Relaxed structures: Pm-3m ZrRu(100) on Fm-3m ZrN(100)

1 cell of ZrRu(100) on 1 of ZrN(100), with [001] along [011]; the film is strained by −0.5% and −0.5% in the plane and +0.3% along its normal. The learned potential PET-MAD placed the film on the substrate, for up to three pairs of terminations. DFT then relaxed up to 6 Å on each side of the interface, with the rest of the substrate held and the rest of the film rigid, and the same atoms of each slab alone.

The interface (6 N, 4 Ru and 10 Zr atoms), relaxed in r2SCAN+rVV10:
20
Lattice="3.2387 0 0 0 3.2387 0 0 0 38.4" pbc="T T F"
N 0.004 0.001 6.774
Zr 1.621 1.62 6.977
N 1.621 1.619 9.129
Zr 3.238 3.237 9.162
N 0 0 11.438
Zr 1.619 1.619 11.438
Zr 0 0 13.728
N 1.619 1.619 13.728
Zr 1.62 1.619 15.985
N 0.001 0 16.098
N 1.62 1.619 18.204
Zr 0.001 0 18.427
Ru 1.621 1.619 20.313
Zr 0.002 0 21.829
Ru 1.622 1.619 23.479
Zr 0.003 3.238 25.09
Ru 1.623 1.619 26.707
Zr 0.008 0.003 28.334
Ru 1.622 1.618 30.026
Zr 0.003 0.003 31.597

The strained slab of Pm-3m ZrRu(100) alone (4 Ru and 4 Zr atoms), relaxed in r2SCAN+rVV10:
8
Lattice="3.2387 0 0 0 3.2387 0 0 0 25.6" pbc="T T F"
Ru 1.626 1.619 7.227
Zr 0.006 0 8.551
Ru 1.626 1.619 10.259
Zr 0.006 0 11.829
Ru 1.626 1.62 13.464
Zr 0.011 0.004 15.091
Ru 1.625 1.618 16.783
Zr 0.006 0.003 18.354

The interface (6 N, 4 Ru and 10 Zr atoms), relaxed in r2SCAN+rVV10:
20
Lattice="3.2387 0 0 0 3.2387 0 0 0 38.4" pbc="T T F"
N 0.004 0.001 6.742
Zr 1.621 1.62 6.946
N 1.621 1.619 9.097
Zr 3.238 3.237 9.13
N 0 0 11.406
Zr 1.619 1.619 11.406
Zr 0 0 13.697
N 1.619 1.619 13.697
N 0 0.001 15.971
Zr 1.62 1.62 16.014
N 1.62 1.62 18.225
Zr 0.001 0.001 18.255
Zr 1.621 1.621 20.489
Ru 0.002 0.002 22.083
Zr 1.622 1.622 23.725
Ru 0.003 0.002 25.32
Zr 1.622 1.622 26.98
Ru 0.001 3.238 28.54
Zr 1.621 1.616 30.279
Ru 0.001 3.235 31.541

The strained slab of Pm-3m ZrRu(100) alone (4 Ru and 4 Zr atoms), relaxed in r2SCAN+rVV10:
8
Lattice="3.2387 0 0 0 3.2387 0 0 0 25.6" pbc="T T F"
Zr 1.615 1.622 7.336
Ru 3.234 0.003 8.841
Zr 1.614 1.622 10.542
Ru 3.234 0.003 12.135
Zr 1.615 1.622 13.791
Ru 3.232 3.238 15.351
Zr 1.613 1.616 17.089
Ru 3.232 3.235 18.352
